Relaxed structures from a DFT study of F on O's site next to a vacancy of Hf in HfSiO4 (I41/amd)

They can include metastable forms and reference structures, such as a clean host or a free molecule. Learned potentials proposed many of the starting structures, and made any amorphous part.

A periodic cell (FHf29O119Si30, charge -3), relaxed in r2SCAN:
179
Lattice="9.8719 3.2906 8.956 3.2906 -9.8719 -8.956 -3.2906 9.8719 -8.956" pbc="T T T"
O 0.001 1.236 -16.034
Si -0.006 0.043 -14.944
O 1.194 -3.279 -14.513
O 1.207 0.021 -13.861
Hf 3.29 -0.015 -13.428
Si -0.008 3.281 -13.44
O 3.251 -2.076 -13.042
O 3.31 2.076 -13.004
O -0.012 4.497 -12.354
O 0.002 2.077 -12.337
Hf 0.012 0.01 -11.952
Si 3.263 -3.286 -11.908
Si 3.291 3.297 -11.938
O 2.075 0.007 -11.548
O 4.5 -0.008 -11.548
O -2.076 6.584 -11.502
O 1.936 -3.287 -11.028
O 2.066 3.327 -10.877
O 4.514 3.337 -10.875
Hf -0.009 3.292 -10.456
Hf 6.578 3.291 -10.451
Si 3.289 -6.587 -10.438
Si 3.288 0.009 -10.443
O 6.602 -1.191 -10.054
O -0.002 1.205 -10.033
O 6.567 1.227 -10.029
O -0.005 5.366 -10.026
O 3.295 -7.892 -9.471
O 3.298 1.314 -9.475
O 3.293 5.373 -9.361
O 3.277 -5.46 -9.328
O 3.267 -1.118 -9.333
Si 6.58 0.002 -8.962
Hf 3.287 3.279 -8.95
Si 0.002 6.583 -8.951
Hf 3.292 -9.857 -8.947
O 5.462 -3.291 -8.576
O 1.207 3.295 -8.541
O 5.37 3.304 -8.541
O 7.791 3.292 -8.541
F 1.21 -3.295 -8.424
O 5.392 -6.603 -7.861
O 1.189 0.029 -7.86
O 5.387 0.02 -7.869
O 7.803 -0.004 -7.898
O -1.214 6.59 -7.878
O 1.22 6.583 -7.879
Hf 3.294 -6.456 -7.531
Si 6.591 -3.294 -7.469
Hf 3.29 -0.124 -7.534
Si -0.007 3.296 -7.467
Si 6.58 3.288 -7.464
Hf 3.292 6.567 -7.451
O 3.288 2.055 -7.081
O 9.865 2.087 -7.032
O 3.292 4.494 -7.031
O 3.256 -4.626 -6.807
O 3.261 -1.954 -6.809
O 6.582 -4.506 -6.366
O 6.582 -2.082 -6.365
O -0.026 2.087 -6.385
O 6.6 2.076 -6.389
O -0.001 4.514 -6.398
O 6.558 4.497 -6.383
O 0.005 8.655 -6.396
Hf 6.561 -6.578 -5.964
Si 3.285 -3.29 -5.97
Hf 0.018 0.024 -5.962
Hf 6.554 -0.011 -5.978
Si 3.291 3.246 -5.986
Hf 6.59 6.562 -5.96
Hf -0.003 6.585 -5.94
O 8.639 -0.001 -5.585
O 4.504 6.577 -5.576
O 4.527 -6.636 -5.509
O 2.041 0.07 -5.505
O 4.53 0.059 -5.512
O 8.614 6.511 -5.499
O 2.081 6.584 -5.548
O 4.502 -3.293 -4.85
O 8.661 -3.306 -4.903
O 4.508 3.242 -4.908
O 2.074 3.265 -4.91
O 8.652 3.332 -4.904
O 2.082 9.871 -4.908
O 2.068 -3.29 -4.842
Hf 6.565 -3.293 -4.487
Si 3.288 0.015 -4.484
Si 9.839 0.006 -4.501
Hf 0.002 3.315 -4.465
Hf 6.576 3.285 -4.478
Si 3.303 6.576 -4.469
O 6.586 -5.364 -4.059
O 6.585 -1.217 -4.051
O 6.606 1.218 -4.055
O -0.038 5.374 -4.086
O -0.029 1.219 -4.047
O 6.531 5.356 -4.045
O 6.551 7.791 -4.046
O 3.35 5.328 -3.45
O 9.881 -5.367 -3.409
O 3.296 -1.206 -3.403
O 9.791 -1.219 -3.439
O 3.289 1.214 -3.379
O 9.788 1.232 -3.441
O 3.355 7.824 -3.449
Hf 3.296 -3.29 -2.999
Hf 9.883 -3.289 -2.995
Si 6.584 0.001 -2.985
Hf 3.284 3.302 -2.988
Si 6.533 6.575 -2.966
Hf 3.283 9.849 -2.988
O 5.371 -3.294 -2.552
O 7.805 -3.293 -2.562
O 11.947 -3.286 -2.584
O 1.209 3.295 -2.589
O 5.374 3.265 -2.571
O 7.803 3.294 -2.566
O 5.372 9.891 -2.563
O 1.327 6.582 -2.147
O 1.217 -0.038 -1.922
O 5.368 0.002 -1.909
O 7.791 -0.001 -1.904
O 5.342 6.58 -1.873
O 7.783 6.573 -1.924
Hf 9.91 0.003 -1.571
Si 6.59 -3.292 -1.487
Hf 3.284 0 -1.503
Si 6.585 3.285 -1.495
Si 6.577 9.877 -1.479
Hf 3.152 6.577 -1.419
O 9.879 -4.492 -1.084
O 3.3 -2.075 -1.072
O 9.889 -2.054 -1.068
O 3.287 2.061 -1.062
O 9.889 2.058 -1.067
O 3.317 4.477 -1.092
O 6.587 -2.071 -0.418
O 6.587 2.068 -0.422
O 6.589 4.494 -0.416
O 6.589 8.661 -0.411
O 6.579 11.087 -0.403
Si 9.875 -3.281 -0.002
Hf 6.588 -0.004 -0.007
Si 3.296 3.287 0.003
Si 9.872 3.282 0
Hf 6.567 6.58 -0.008
O 2.087 -0.011 0.415
O 4.519 -0.002 0.419
O 8.685 0 0.411
O 8.658 6.58 0.406
O 4.606 6.577 0.521
O 8.647 -3.282 1.059
O 11.061 -3.315 1.097
O 4.52 3.29 1.07
O 8.647 3.275 1.066
Si 3.3 0.001 1.491
Si 9.82 0 1.541
Hf 6.583 3.295 1.496
Hf 6.577 9.878 1.493
O 6.6 -1.213 1.906
O 6.594 1.211 1.902
O 6.627 5.357 1.923
O 6.619 7.806 1.923
O 9.873 -1.222 2.578
O 3.308 1.21 2.57
O 9.881 1.224 2.572
Si 6.593 0 2.985
Si 6.588 6.582 2.983
O 5.369 3.289 3.4
O 7.799 3.279 3.404
O 7.813 0.023 4.049
O 7.794 6.589 4.068
Hf 9.894 -0.001 4.511
Si 6.582 3.285 4.476
O 9.867 2.076 4.893
O 6.57 2.073 5.552
Si 9.864 3.286 5.973
O 8.644 3.251 7.038
